Relaxed point defects in Cd2SnSiAs4 (I-4)

Each is one defect in a periodic cell, named by the atoms that it adds and removes. Nearby atoms may have rearranged, and its site needn't be the most stable one. Unless it was free, the lattice is the bulk crystal's, which may come from another functional.

Ti in place of one Cd atom (As24Cd11Si6Sn6Ti, atomic moments summing to 1.6 μB), relaxed in HSE06:
48
Lattice="3.0002 -9.0007 -5.7235 3.0002 9.0007 -5.7235 9.0007 -3.0002 5.7235" pbc="T T T"
Cd 6.005 -2.951 -8.627
Si 9.008 -0.014 -8.582
As 4.394 -4.611 -7.289
As 4.381 1.362 -7.251
As 7.619 -1.364 -7.234
Sn 5.988 -5.991 -5.757
Cd 3 -3.02 -5.722
Cd 8.999 -3.015 -5.715
Sn 5.983 -0.008 -5.725
Sn 11.996 -0.021 -5.73
Cd 3.014 3.008 -5.722
Cd 9.004 2.992 -5.726
As 4.648 -7.676 -4.263
As 13.36 -4.328 -4.253
As 7.345 -4.395 -4.2
As 4.617 -1.615 -4.182
As 10.629 -1.619 -4.187
As 7.351 1.613 -4.205
As 4.648 4.395 -4.196
Cd 3.016 -6.049 -2.903
Cd 9.004 -5.998 -2.868
Si 5.983 -3.016 -2.87
Si 11.989 -3.005 -2.857
Cd 8.98 -0.003 -2.859
Si 5.994 2.992 -2.87
Si 12.002 2.98 -2.876
Cd 2.96 -0.008 -2.831
Cd 9.035 6.004 -2.815
As 10.684 -10.363 -1.483
As 7.393 -7.642 -1.53
As 4.605 -4.392 -1.544
As 10.615 -4.371 -1.52
As 1.329 -1.642 -1.477
As 7.364 -1.649 -1.528
As 4.61 1.633 -1.53
As 10.616 1.622 -1.538
As 7.38 4.358 -1.528
Sn 3.013 -3.003 -0.01
Sn 8.993 -3.004 -0.014
Cd 5.991 -0.001 0.004
Sn 9.013 3 -0.023
As 10.36 -7.407 1.522
As 7.642 -4.619 1.528
As 4.379 -1.402 1.547
As 10.359 -1.384 1.51
As 7.646 1.393 1.511
Si 9.006 0.009 2.836
Ti 9 -3.003 5.716

Ti in place of one Cd atom (As24Cd11Si6Sn6Ti, charge -2), relaxed in HSE06:
48
Lattice="3.0002 -9.0007 -5.7235 3.0002 9.0007 -5.7235 9.0007 -3.0002 5.7235" pbc="T T T"
Ti 5.987 0.015 -11.395
Cd 6.04 -2.999 -8.61
Si 8.955 0.026 -8.59
As 4.371 -4.643 -7.301
As 7.616 -1.365 -7.219
As 4.405 1.374 -7.239
Sn 5.962 -6.041 -5.75
Cd 3.02 3.044 -5.758
Cd 9.035 -2.982 -5.704
Sn 5.974 -0.022 -5.705
Cd 9.015 2.918 -5.72
As 4.53 -7.679 -4.263
As 7.362 -4.399 -4.241
As 13.466 -4.285 -4.241
As 4.611 -1.66 -4.175
As 10.706 -1.618 -4.195
As 7.357 1.582 -4.175
As 4.669 4.377 -4.207
Cd 3.02 -5.954 -2.873
Cd 8.985 -6.013 -2.858
Si 6.015 -3.051 -2.869
Cd 2.979 0.019 -2.869
Si 5.993 2.992 -2.872
Cd 8.957 6.028 -2.853
Si 12.027 -3.017 -2.844
Cd 9.079 0.004 -2.847
As 7.387 -1.637 -1.553
As 10.81 -10.56 -1.535
As 7.375 -7.674 -1.525
As 4.679 -4.401 -1.492
As 10.63 -4.385 -1.511
As 1.198 -1.399 -1.478
As 4.631 1.619 -1.526
As 10.624 1.709 -1.508
As 7.364 4.356 -1.529
Sn 9.111 -9.055 -0.09
Sn 2.926 -2.958 -0.116
Cd 11.957 -6.086 0.031
Sn 8.973 -3.033 -0.025
Cd 5.979 -0.047 0.022
Sn 9.002 3.046 0.046
As 10.381 -1.381 1.434
As 7.575 -4.607 1.512
As 4.289 -1.392 1.538
As 7.641 1.345 1.537
As 10.287 -7.371 1.586
Si 9.015 -0.06 2.816
Si 8.98 -5.909 2.877

Ti in place of one Cd atom (As24Cd11Si6Sn6Ti, charge -4), relaxed in HSE06:
48
Lattice="3.0002 -9.0007 -5.7235 3.0002 9.0007 -5.7235 9.0007 -3.0002 5.7235" pbc="T T T"
Si 8.655 -0.038 -8.854
Cd 5.961 -3.169 -8.367
Cd 6.164 3.111 -8.321
As 7.578 -1.411 -7.236
As 4.351 -4.801 -7.064
As 4.392 1.381 -7.121
Ti 14.549 -3.013 -5.74
Cd 9.212 -2.86 -5.748
Sn 6.028 -0.024 -5.654
Cd 2.97 -3.084 -5.577
Cd 3.022 3.081 -5.615
Sn 5.987 -6.291 -5.457
As 7.433 -4.241 -4.395
As 7.49 1.664 -4.278
As 3.906 -7.865 -4.215
As 10.84 -1.491 -4.197
As 13.344 -4.452 -4.071
As 4.68 -1.648 -4.106
As 4.693 4.421 -4.111
Cd 8.872 -5.903 -2.911
Si 6.17 -3.037 -2.875
Cd 9.139 0.083 -2.867
Si 6.062 2.987 -2.9
Si 12.009 -2.973 -2.782
Cd 3.114 0.113 -2.822
As 7.351 -7.922 -1.935
As 10.541 -10.425 -1.607
As 7.454 4.386 -1.582
As 10.631 -4.405 -1.47
As 7.476 -1.562 -1.537
As 4.748 1.689 -1.498
As 10.692 1.775 -1.452
As 5 -4.385 -1.394
As 1.149 -1.071 -1.418
Sn 2.741 -3.144 -0.441
Cd 6.363 -6.3 -0.193
Sn 9.129 -8.679 -0.028
Sn 9.01 -2.995 -0.002
Sn 8.95 2.99 0.049
Cd 5.942 -0.083 0.051
As 4.008 -1.444 1.244
As 7.581 -4.624 1.458
As 10.367 -1.367 1.533
As 7.584 1.362 1.586
As 10.433 -7.229 1.967
Cd 5.823 -2.863 2.607
Si 8.992 -0.031 2.904
Si 9.025 -5.705 3

Ti in place of one Cd atom (As24Cd11Si6Sn6Ti, charge -3, atomic moments summing to 2 μB), relaxed in HSE06:
48
Lattice="3.0002 -9.0007 -5.7235 3.0002 9.0007 -5.7235 9.0007 -3.0002 5.7235" pbc="T T T"
Ti 5.979 -0.083 -11.259
Cd 6.007 -2.99 -8.605
Si 8.958 0.028 -8.593
As 4.381 -4.683 -7.309
As 7.613 -1.363 -7.228
As 4.402 1.375 -7.23
Cd 3.019 3.064 -5.755
Sn 5.996 -6.034 -5.728
Cd 3.001 -3.092 -5.711
Cd 9.091 -2.941 -5.722
Sn 5.986 -0.021 -5.704
Cd 8.983 2.954 -5.725
As 7.421 -4.349 -4.258
As 4.55 -7.675 -4.229
As 13.329 -4.357 -4.171
As 4.644 -1.667 -4.178
As 10.729 -1.557 -4.196
As 7.353 1.604 -4.179
As 4.658 4.417 -4.224
Cd 3.028 -5.961 -2.888
Cd 8.937 -6.031 -2.859
Si 6.06 -3.043 -2.88
Cd 2.98 0.014 -2.898
Cd 9.067 0.028 -2.853
Si 5.972 3.015 -2.887
Si 11.985 -2.987 -2.829
As 4.633 1.618 -1.558
As 7.379 4.372 -1.569
As 7.334 -7.662 -1.488
As 4.69 -4.382 -1.515
As 10.623 -4.403 -1.516
As 7.391 -1.615 -1.54
As 1.183 -1.359 -1.518
As 10.616 1.733 -1.507
Sn 2.916 -2.93 -0.168
Sn 9.177 -9.054 -0.145
Sn 8.99 -3.021 -0.035
Cd 5.94 -0.045 0.029
Sn 8.917 2.986 0.056
As 10.383 -1.372 1.436
As 7.596 -4.613 1.479
As 4.278 -1.414 1.548
As 10.314 -7.367 1.578
As 7.578 1.289 1.597
Cd 6.019 -2.963 2.846
Si 8.989 -5.901 2.868
Si 8.993 -0.117 2.855
As 7.883 -1.677 4.228

Ti in place of one Cd atom (As24Cd11Si6Sn6Ti, charge -1, atomic moments summing to 2.1 μB), relaxed in HSE06:
48
Lattice="3.0002 -9.0007 -5.7235 3.0002 9.0007 -5.7235 9.0007 -3.0002 5.7235" pbc="T T T"
Ti 5.997 -0.027 -11.347
Cd 5.987 -2.954 -8.66
As 4.391 -4.624 -7.307
As 7.61 -1.367 -7.26
As 4.386 1.355 -7.249
Sn 6.004 -5.976 -5.761
Cd 3.016 -3.03 -5.724
Cd 9.017 -2.987 -5.732
Sn 5.986 -0.025 -5.72
As 4.674 -7.677 -4.276
As 13.315 -4.327 -4.255
As 7.368 -4.369 -4.208
As 4.614 -1.613 -4.164
As 10.637 -1.604 -4.181
As 7.352 1.612 -4.213
As 4.643 4.401 -4.225
Si 6.017 -9.016 -2.864
Cd 3.026 -6.069 -2.931
Cd 8.989 -6.003 -2.872
Si 5.997 -3.013 -2.869
Cd 8.988 0.008 -2.856
Si 5.993 3.009 -2.891
Si 11.972 -3.006 -2.843
Cd 2.942 -0.004 -2.819
As 4.605 -4.394 -1.56
As 4.617 1.646 -1.552
As 7.379 4.373 -1.554
As 7.404 -7.663 -1.513
As 10.604 -4.375 -1.504
As 1.294 -1.59 -1.452
As 7.366 -1.641 -1.518
As 10.613 1.653 -1.537
As 10.73 -10.432 -1.435
Sn 9.041 -9.04 -0.009
Cd 6.004 -6.012 -0.015
Sn 3.006 -2.983 -0.036
Sn 8.988 -2.999 0.001
Cd 5.97 0.001 0.006
Cd 12.006 0.011 -0.02
Sn 8.972 2.99 -0.017
As 10.376 -7.407 1.526
As 7.639 -4.626 1.522
As 10.363 -1.375 1.512
As 7.616 1.367 1.53
As 4.381 -1.417 1.552
Si 9.015 -6.004 2.851
Cd 6.065 -2.989 2.908
Si 8.979 -0.022 2.85

Sc in place of one Cd atom (As24Cd11ScSi6Sn6, charge -1), loosely relaxed in r2SCAN+rVV10:
48
Lattice="3.0002 -9.0007 -5.7235 3.0002 9.0007 -5.7235 9.0007 -3.0002 5.7235" pbc="T T T"
Cd 5.929 -2.907 -8.614
Si 9.114 -0.023 -8.456
As 4.353 -4.616 -7.261
As 4.396 1.306 -7.333
As 7.593 -1.369 -7.216
Cd 3.106 3.054 -5.9
Sn 6.056 -5.929 -5.75
Sn 5.952 -0.003 -5.693
Cd 2.973 -3.058 -5.626
Cd 8.962 -2.988 -5.643
Sn 12.498 -0.406 -5.319
As 7.338 1.693 -4.26
As 4.823 -7.641 -4.188
As 13.276 -4.283 -4.245
As 4.572 4.439 -4.203
As 7.39 -4.413 -4.081
As 4.584 -1.611 -4.121
As 10.514 -1.61 -4.06
Cd 2.999 -6.043 -3.02
Si 5.965 3.043 -2.901
Si 11.852 -3.051 -2.803
Si 5.963 -3.016 -2.817
Cd 2.877 0.001 -2.78
Cd 8.909 0.096 -2.847
Cd 8.944 -6.146 -2.698
As 4.614 1.648 -1.559
As 10.601 1.714 -1.559
As 4.58 -4.414 -1.514
As 7.344 -1.615 -1.505
As 7.32 4.421 -1.53
As 10.573 -4.445 -1.435
As 7.646 -7.97 -1.293
As 1.178 -1.422 -1.267
Cd 6.134 -6.145 -0.155
Sn 8.971 3.045 -0.051
Sn 2.934 -2.955 -0.029
Sn 8.987 -2.966 0.005
Cd 6.005 0.048 0.022
Sc 11.746 -11.476 0.148
As 7.58 -4.621 1.445
As 10.507 -1.334 1.372
As 4.334 -1.355 1.49
As 7.661 1.443 1.505
As 10.302 -7.254 1.697
Cd 5.885 -3.069 2.687
Si 9.085 -0.003 2.691
Si 8.96 -5.801 2.933
As 7.728 -1.487 3.744

Sc in place of one Cd atom (As24Cd11ScSi6Sn6, charge -3), loosely relaxed in r2SCAN+rVV10:
48
Lattice="3.0002 -9.0007 -5.7235 3.0002 9.0007 -5.7235 9.0007 -3.0002 5.7235" pbc="T T T"
Cd 6.074 -3.301 -8.724
Si 8.688 0.122 -8.648
Sc 5.822 3.156 -7.586
As 7.586 -1.538 -7.368
As 4.4 -4.696 -7.2
As 4.139 1.116 -7.168
Cd 9.012 -3.145 -5.81
Sn 5.971 -0.176 -5.822
Sn 5.729 -6.402 -5.557
Cd 3.017 -3.097 -5.633
Cd 14.851 -2.808 -5.511
As 7.544 1.572 -4.627
As 4.821 4.232 -4.559
As 7.178 -4.402 -4.392
As 10.731 -1.787 -4.313
As 13.351 -4.563 -4.207
As 4.592 -1.578 -4.127
As 4.023 -7.373 -3.622
Si 6.211 2.87 -3.174
Cd 9.109 -0.041 -3.123
Cd 8.808 -5.95 -3.033
Si 11.887 -3.249 -2.882
Si 6.092 -2.935 -2.94
Cd 3.106 0.176 -2.735
As 7.433 -7.856 -1.808
As 7.448 4.369 -1.761
As 10.631 1.691 -1.673
As 7.46 -1.514 -1.61
As 4.723 1.933 -1.645
As 10.49 -4.565 -1.487
As 10.558 -10.232 -1.447
As 4.902 -4.228 -1.419
As 1.366 -1.372 -1.365
Cd 6.434 -6.057 -0.235
Cd 5.903 0.099 -0.187
Sn 3.1 -2.86 -0.107
Cd 11.801 -0.033 -0.083
Sn 8.947 2.96 -0.127
Sn 9.005 -2.957 -0.038
Sn 9.052 -8.72 0.232
As 4.235 -1.17 1.484
As 7.565 1.394 1.455
As 7.68 -4.565 1.563
As 10.323 -1.357 1.583
As 10.728 -7.306 2.091
Cd 5.989 -2.781 2.836
Si 8.937 0.062 2.884
Si 9.148 -5.83 2.951

Sc in place of one Cd atom (As24Cd11ScSi6Sn6, charge -2, atomic moments summing to 0.6 μB), relaxed in r2SCAN+rVV10:
48
Lattice="3.0002 -9.0007 -5.7235 3.0002 9.0007 -5.7235 9.0007 -3.0002 5.7235" pbc="T T T"
Cd 5.999 0.13 -11.224
Cd 6.062 -3.178 -8.634
Si 8.843 0.039 -8.499
Sc 5.825 3.11 -7.857
As 4.402 -4.663 -7.206
As 7.639 -1.537 -7.231
As 4.17 1.159 -7.146
Sn 6.002 -0.118 -5.786
Sn 5.705 -6.433 -5.654
Cd 8.974 -3.234 -5.702
Cd 3.039 -3.07 -5.646
Sn 12.078 0.048 -5.592
As 7.515 1.592 -4.487
As 4.782 4.317 -4.376
As 7.157 -4.523 -4.327
As 10.664 -1.777 -4.252
As 13.37 -4.5 -4.186
As 4.628 -1.593 -4.14
As 4.184 -7.5 -3.56
Si 6.19 2.918 -3.064
Cd 8.891 -5.982 -2.998
Cd 9.084 -0.018 -3.027
Si 11.911 -3.203 -2.855
Si 6.087 -2.981 -2.931
Cd 3.115 0.127 -2.746
As 7.464 4.379 -1.668
As 7.473 -7.75 -1.61
As 7.459 -1.581 -1.593
As 10.641 1.663 -1.607
As 4.742 1.852 -1.607
As 10.67 -10.327 -1.465
As 10.526 -4.534 -1.485
As 4.782 -4.226 -1.448
As 1.398 -1.468 -1.417
Cd 5.968 0.059 -0.167
Cd 6.262 -5.989 -0.147
Sn 8.989 2.973 -0.071
Sn 9.035 -2.963 -0.017
Sn 3.089 -2.869 -0.004
Cd 11.906 0.003 -0.004
As 4.324 -1.189 1.537
As 7.595 1.377 1.464
As 7.669 -4.552 1.565
As 10.365 -1.358 1.587
As 10.541 -7.386 1.836
Si 9.086 -5.889 2.918
Cd 6.014 -2.833 2.857
Si 8.981 0.068 2.877

Sc in place of one Cd atom (As48Cd23ScSi12Sn12, charge +1), relaxed in r2SCAN+rVV10:
96
Lattice="-9.0007 -9.0007 -5.7235 9.0007 -9.0007 -5.7235 6.0004 -6.0004 11.447" pbc="T T T"
Cd 0 -17.984 -11.421
As 1.673 -16.592 -9.889
Sc 0.002 -14.997 -8.582
As 1.597 -13.323 -7.284
As 1.629 -19.397 -7.25
As -4.385 -13.36 -7.246
Cd -2.983 -15.004 -5.752
Sn 0.039 -18.026 -5.705
Cd 2.977 -14.998 -5.747
Sn -0.035 -11.981 -5.707
Sn 6.003 -12.018 -5.725
Cd -3.005 -8.98 -5.703
As 4.635 -19.616 -4.199
As 1.375 -16.376 -4.191
As -1.375 -13.629 -4.197
As 4.616 -13.63 -4.21
As -4.631 -10.385 -4.197
As 1.371 -10.384 -4.201
As 7.361 -10.388 -4.202
As -1.358 -7.611 -4.197
As 4.608 -7.62 -4.196
Cd 3.011 -18.001 -2.858
Si 0.001 -15 -2.854
Si 5.986 -15.014 -2.861
Cd -3 -12.004 -2.853
Cd 3 -12.009 -2.864
Cd 8.994 -12.015 -2.868
Si -0.002 -9.001 -2.863
Si 5.973 -9.02 -2.883
Cd -2.992 -6.005 -2.855
Si -5.979 -9.025 -2.834
Cd 2.986 -5.992 -2.85
As 7.409 -7.675 -1.56
As 4.626 -22.375 -1.53
As -1.377 -16.37 -1.525
As 4.615 -16.378 -1.503
As 1.378 -13.629 -1.527
As 7.368 -13.636 -1.535
As -1.377 -10.371 -1.53
As 4.619 -10.376 -1.523
As -4.614 -7.634 -1.52
As 1.381 -7.642 -1.528
As -1.374 -4.369 -1.524
Cd 5.997 -18.013 0.027
Sn -2.99 -14.997 0.001
Sn 2.994 -14.991 0.003
Sn 9.009 -14.994 -0.024
Cd 0.003 -11.994 0.004
Cd 6 -12.01 0.006
Sn -2.991 -9.005 0
Sn 2.998 -9.006 -0.004
Cd 0.001 -6.009 0
Sn 2.996 -3.001 0.01
As 1.622 -16.605 1.526
As 7.64 -16.605 1.515
As -1.634 -13.371 1.527
As 4.357 -13.378 1.531
As 10.364 -13.385 1.525
As 1.633 -10.614 1.53
As 7.631 -10.615 1.524
As -1.639 -7.381 1.526
As 4.381 -7.382 1.498
As 1.636 -4.626 1.523
As 4.322 -19.402 1.56
Si 9.028 -17.974 2.835
Si 3.018 -5.999 2.849
Si 2.976 -17.965 2.886
Cd -0.016 -14.992 2.867
Cd 6.008 -14.984 2.856
Cd 12 -15.006 2.856
Si -3.001 -11.994 2.862
Si 3 -11.99 2.87
Si 9.006 -11.997 2.861
Cd 0.005 -8.99 2.858
Cd 5.998 -8.991 2.86
As 4.377 -16.606 4.197
As 10.388 -16.636 4.206
As 1.617 -13.368 4.199
As 7.618 -13.351 4.197
As -1.625 -10.618 4.195
As 4.388 -10.629 4.196
As 10.381 -10.62 4.198
As 1.636 -7.366 4.186
As 4.391 -4.641 4.194
Cd 8.986 -15.001 5.707
Sn 0.022 -11.962 5.706
Sn 6.006 -11.985 5.732
Sn 11.976 -12.031 5.701
Cd 3.024 -8.985 5.715
Cd 8.992 -9.001 5.736
Cd 3.018 -3.023 5.735
As 1.393 -10.37 7.247
As 7.363 -10.368 7.266
As 4.643 -7.608 7.253
Si 5.999 -8.983 8.603
As 7.382 -7.617 9.945

Sc in place of one Cd atom (As48Cd23ScSi12Sn12, atomic moments summing to 0.6 μB), relaxed in r2SCAN+rVV10:
96
Lattice="-9.0007 -9.0007 -5.7235 9.0007 -9.0007 -5.7235 6.0004 -6.0004 11.447" pbc="T T T"
Cd -0.003 -17.971 -11.396
As 1.63 -16.598 -9.84
Sc -0.001 -14.988 -8.507
As 1.648 -13.304 -7.256
As 1.636 -19.39 -7.248
As -4.384 -13.353 -7.243
Cd -2.985 -15.012 -5.755
Cd 2.994 -15.005 -5.749
Sn -0.013 -11.991 -5.72
Sn 6.006 -12.022 -5.722
Cd -3 -8.985 -5.707
As 4.636 -19.617 -4.194
As 1.378 -16.386 -4.197
As -1.364 -13.633 -4.206
As 4.627 -13.643 -4.204
As -4.616 -10.399 -4.196
As 1.368 -10.381 -4.202
As 7.352 -10.396 -4.194
As -1.355 -7.61 -4.195
As 4.626 -7.627 -4.191
Si 0.004 -15.01 -2.861
Si 5.998 -15.018 -2.853
Cd -2.988 -12.015 -2.862
Cd 2.983 -12.028 -2.876
Cd 8.996 -12.006 -2.861
Si -5.974 -9.026 -2.854
Si 0.004 -8.999 -2.859
Si 5.963 -9.042 -2.863
Cd -3.002 -5.997 -2.867
Cd 3.005 -6.001 -2.851
Cd 3.009 -18 -2.848
As 4.636 -22.36 -1.51
As -1.376 -16.375 -1.526
As 4.632 -16.388 -1.493
As 1.376 -13.644 -1.524
As 7.377 -13.638 -1.529
As -1.373 -10.373 -1.53
As 4.595 -10.409 -1.529
As 7.373 -7.702 -1.533
As -4.603 -7.647 -1.525
As 1.388 -7.643 -1.521
As -1.372 -4.374 -1.529
Sn 3.014 -20.999 0.023
Sn -2.987 -15 0.002
Sn 3 -15.002 0.005
Sn 9.013 -14.994 -0.012
Cd -5.984 -12.015 0.007
Cd 0.008 -12 0.004
Cd 6.003 -12.01 0.008
Sn -2.987 -9.007 0.005
Sn 3.004 -9.016 0
Sn 9.024 -9.024 0.012
Cd 0.005 -6.007 0.003
Sn 2.996 -3 0.01
Cd 6.007 -18.029 0.053
As 1.607 -16.592 1.535
As 7.654 -16.601 1.526
As -1.635 -13.369 1.53
As 4.361 -13.382 1.534
As 10.372 -13.382 1.53
As 1.638 -10.622 1.535
As 7.636 -10.625 1.53
As -1.626 -7.387 1.533
As 4.376 -7.38 1.505
As 1.635 -4.622 1.531
As 4.355 -19.386 1.604
Si 2.971 -17.961 2.876
Si 9.049 -17.953 2.857
Cd -0.02 -14.983 2.888
Cd 6.011 -14.993 2.864
Cd 12.027 -14.981 2.863
Si -2.997 -11.988 2.873
Si 3.001 -12.001 2.876
Si 9.011 -12 2.869
Cd 0.009 -9.003 2.872
Cd 6 -8.996 2.855
Si 3.013 -6.001 2.856
As 4.377 -16.612 4.201
As 10.425 -16.611 4.203
As 1.614 -13.358 4.218
As 7.627 -13.361 4.204
As -1.619 -10.621 4.207
As 4.392 -10.634 4.197
As 10.392 -10.634 4.207
As 1.636 -7.366 4.194
As 4.393 -4.641 4.194
Cd 9.006 -15.005 5.717
Sn -0.017 -11.995 5.749
Sn 6.014 -11.989 5.732
Cd 3.018 -8.996 5.719
Cd 9.004 -9.005 5.73
As 1.379 -10.364 7.246
As 7.372 -10.37 7.268
As 4.643 -7.612 7.251
Si 6.004 -8.985 8.604
As 7.37 -7.614 9.956

Sc in place of one Cd atom (As24Cd11ScSi6Sn6, charge +1), relaxed in HSE06:
48
Lattice="3.0002 -9.0007 -5.7235 3.0002 9.0007 -5.7235 9.0007 -3.0002 5.7235" pbc="T T T"
Cd 5.995 0.034 -11.412
Cd 5.986 -3.011 -8.592
Si 9.015 -0.036 -8.561
As 7.622 -1.399 -7.251
As 4.411 1.322 -7.296
As 4.374 -4.642 -7.244
Sn 6.025 -5.973 -5.746
Cd 3.004 -3.016 -5.701
Cd 9.02 -3.022 -5.725
Sn 6.037 -0.017 -5.728
Sn 11.99 -0.029 -5.736
Cd 3.032 2.989 -5.75
Cd 8.964 3.011 -5.738
Sn 5.963 6.019 -5.723
As 4.686 -7.592 -4.158
As 7.38 -4.388 -4.19
As 13.358 -4.398 -4.208
As 4.639 -1.599 -4.202
As 10.633 -1.626 -4.189
As 7.359 1.621 -4.196
As 4.637 4.378 -4.199
Sc 2.993 -6.001 -2.881
Si 6.023 -2.984 -2.895
Si 11.981 -3.039 -2.882
Cd 2.994 0.015 -2.864
Cd 9.005 0.008 -2.862
Si 5.995 2.996 -2.862
Cd 9.004 5.994 -2.863
Cd 9.003 -6.018 -2.85
Si 11.968 3.03 -2.842
As 4.585 -4.327 -1.579
As 10.627 -10.366 -1.534
As 7.372 -7.64 -1.51
As 10.617 -4.383 -1.51
As 1.365 -1.602 -1.517
As 7.385 -1.632 -1.531
As 4.618 1.629 -1.522
As 10.619 1.634 -1.52
As 7.391 4.353 -1.532
Sn 9.003 -2.996 -0.018
Cd 6.01 0.003 0.004
Sn 8.994 2.987 -0.009
As 7.628 -4.607 1.501
As 4.369 -1.393 1.52
As 10.374 -1.383 1.502
As 7.642 1.383 1.533
As 10.324 -7.392 1.561
Si 9.01 -0.007 2.843

Sc in place of one Cd atom (As24Cd11ScSi6Sn6, atomic moments summing to 0.6 μB), relaxed in HSE06:
48
Lattice="3.0002 -9.0007 -5.7235 3.0002 9.0007 -5.7235 9.0007 -3.0002 5.7235" pbc="T T T"
Cd 5.989 0.057 -11.399
Cd 5.991 -3.022 -8.602
Si 9.006 -0.02 -8.584
Sc 5.987 3.016 -8.515
As 7.621 -1.396 -7.267
As 4.363 1.284 -7.274
As 4.379 -4.639 -7.248
Cd 3.023 2.978 -5.76
Sn 5.992 -5.997 -5.726
Cd 3.013 -3.031 -5.679
Cd 9.025 -3.015 -5.746
Sn 6.025 -0.018 -5.744
As 7.373 -4.375 -4.21
As 13.348 -4.409 -4.214
As 4.66 -1.596 -4.194
As 10.658 -1.635 -4.21
As 7.37 1.62 -4.217
As 4.65 4.375 -4.221
As 4.644 -7.575 -4.131
Cd 8.963 -6.023 -2.853
Si 11.963 -3.067 -2.876
Si 6.05 -2.964 -2.882
Cd 3.003 0.011 -2.852
Cd 9.047 0.017 -2.891
Si 6.003 2.989 -2.877
As 10.624 -10.36 -1.535
As 7.37 -7.663 -1.502
As 10.602 -4.422 -1.51
As 4.649 -4.299 -1.543
As 1.36 -1.591 -1.502
As 7.43 -1.603 -1.544
As 4.622 1.64 -1.519
As 10.633 1.65 -1.528
As 7.397 4.35 -1.547
Sn 9.035 -8.992 0.009
Cd 6.005 -5.979 -0.02
Sn 2.989 -2.979 -0.016
Sn 9.017 -2.994 -0.023
Cd 6.013 -0.01 -0.006
Sn 8.993 2.977 -0.018
As 7.635 -4.581 1.514
As 4.361 -1.387 1.516
As 10.374 -1.381 1.513
As 7.635 1.381 1.531
As 10.361 -7.386 1.603
Si 9.005 -0.004 2.85
Si 8.982 -5.955 2.868
Cd 6.001 -2.984 2.855

Sc in place of one Cd atom (As24Cd11ScSi6Sn6, charge -1), relaxed in HSE06:
48
Lattice="3.0002 -9.0007 -5.7235 3.0002 9.0007 -5.7235 9.0007 -3.0002 5.7235" pbc="T T T"
Cd 6.061 0.096 -11.248
Cd 6.044 -3.126 -8.6
Si 8.955 -0.047 -8.437
Sc 5.876 3.06 -8.152
As 4.397 -4.652 -7.218
As 7.641 -1.525 -7.186
As 4.235 1.225 -7.18
Sn 6.018 -0.073 -5.781
Sn 5.736 -6.415 -5.716
Cd 8.952 -3.245 -5.675
Cd 3.036 -3.042 -5.685
Sn 12.055 -0.057 -5.667
As 7.492 1.602 -4.428
As 7.164 -4.561 -4.297
As 4.757 4.355 -4.296
As 13.377 -4.456 -4.192
As 10.633 -1.733 -4.235
As 4.643 -1.594 -4.167
As 4.348 -7.61 -3.564
Cd 8.944 -5.977 -2.97
Cd 9.045 -0.002 -2.969
Si 6.177 2.947 -3.028
Si 11.949 -3.131 -2.873
Si 6.07 -3.003 -2.943
Cd 3.109 0.12 -2.774
As 7.425 -1.612 -1.587
As 10.634 1.65 -1.571
As 4.747 1.823 -1.61
As 7.459 4.378 -1.628
As 10.71 -10.343 -1.481
As 7.493 -7.703 -1.528
As 10.564 -4.457 -1.508
As 4.685 -4.225 -1.499
As 1.403 -1.51 -1.473
Cd 5.986 0.06 -0.155
Cd 6.152 -5.958 -0.131
Sn 9.004 2.992 -0.052
Sn 9.03 -2.958 -0.029
Sn 3.04 -2.886 0.015
Cd 11.953 0.013 0.023
As 7.658 -4.552 1.53
As 4.365 -1.242 1.531
As 7.607 1.388 1.462
As 10.383 -7.404 1.647
As 10.359 -1.359 1.571
Si 9.023 -5.917 2.897
Cd 6.035 -2.874 2.872
Si 8.995 0.083 2.857

Sc in place of one Cd atom (As24Cd11ScSi6Sn6, charge -3), relaxed in HSE06:
48
Lattice="3.0002 -9.0007 -5.7235 3.0002 9.0007 -5.7235 9.0007 -3.0002 5.7235" pbc="T T T"
Cd 6.065 -3.294 -8.715
Si 8.695 0.124 -8.644
Sc 5.836 3.147 -7.6
As 7.582 -1.527 -7.369
As 4.397 -4.711 -7.202
As 4.151 1.113 -7.171
Cd 9.008 -3.141 -5.808
Sn 5.976 -0.171 -5.825
Sn 5.732 -6.407 -5.557
Cd 3.017 -3.104 -5.629
Cd 14.849 -2.799 -5.518
As 7.535 1.571 -4.624
As 4.834 4.24 -4.551
As 7.176 -4.411 -4.391
As 10.735 -1.776 -4.315
As 13.347 -4.549 -4.212
As 4.605 -1.581 -4.134
As 4.03 -7.387 -3.625
Si 6.209 2.866 -3.171
Cd 9.104 -0.044 -3.113
Cd 8.809 -5.958 -3.021
Si 11.887 -3.238 -2.888
Si 6.094 -2.941 -2.944
Cd 3.106 0.178 -2.742
As 7.435 -7.863 -1.795
As 7.442 4.359 -1.756
As 10.625 1.694 -1.662
As 7.451 -1.527 -1.603
As 4.721 1.94 -1.648
As 10.549 -10.229 -1.462
As 10.497 -4.551 -1.485
As 4.894 -4.216 -1.415
As 1.365 -1.371 -1.375
Cd 6.424 -6.06 -0.232
Cd 5.902 0.108 -0.185
Sn 3.085 -2.854 -0.116
Cd 11.81 -0.032 -0.079
Sn 8.947 2.966 -0.121
Sn 9.003 -2.963 -0.041
Sn 9.066 -8.718 0.225
As 4.225 -1.171 1.48
As 7.569 1.397 1.455
As 7.69 -4.575 1.56
As 10.319 -1.359 1.572
As 10.735 -7.301 2.11
Cd 5.982 -2.787 2.833
Si 8.936 0.057 2.875
Si 9.146 -5.839 2.959
